Relaxed crystal structures

HfFeSn (F-43m), relaxed in r2SCAN:
{"group": "F-43m", "cell": {"a": 6.219}, "sites": [["Hf", "4a", 0, 0, 0], ["Sn", "4b", 0.5, 0.5, 0.5], ["Fe", "4c", 0.25, 0.25, 0.25]]}

TaFeSn (F-43m), relaxed in r2SCAN:
{"group": "F-43m", "cell": {"a": 6.007}, "sites": [["Ta", "4a", 0, 0, 0], ["Sn", "4b", 0.5, 0.5, 0.5], ["Fe", "4c", 0.25, 0.25, 0.25]]}

VFeSn (F-43m), relaxed in r2SCAN:
{"group": "F-43m", "cell": {"a": 5.964}, "sites": [["V", "4a", 0, 0, 0], ["Sn", "4b", 0.5, 0.5, 0.5], ["Fe", "4c", 0.25, 0.25, 0.25]]}

FeIrSn (F-43m), relaxed in r2SCAN:
{"group": "F-43m", "cell": {"a": 6.056}, "sites": [["Fe", "4a", 0, 0, 0], ["Sn", "4b", 0.5, 0.5, 0.5], ["Ir", "4c", 0.25, 0.25, 0.25]]}

ZrFeSn (F-43m), relaxed in r2SCAN:
{"group": "F-43m", "cell": {"a": 6.272}, "sites": [["Zr", "4a", 0, 0, 0], ["Sn", "4b", 0.5, 0.5, 0.5], ["Fe", "4c", 0.25, 0.25, 0.25]]}

NbFeSn (Pnma), relaxed in r2SCAN:
{"group": "Pnma", "cell": {"a": 5.832, "b": 4.453, "c": 7.889}, "sites": [["Nb", "4c", -0.0054, 0.25, 0.2664], ["Fe", "4c", 0.3157, 0.25, 0.9191], ["Sn", "4c", 0.2902, 0.25, 0.5815]]}

NbFeSn (P-62m), relaxed in r2SCAN:
{"group": "P-62m", "cell": {"a": 7.195, "c": 3.359}, "sites": [["Nb", "3g", 0.6171, 0, 0.5], ["Sn", "3f", 0.2782, 0, 0], ["Fe", "2c", "1/3", "2/3", 0], ["Fe", "1b", 0, 0, 0.5]]}
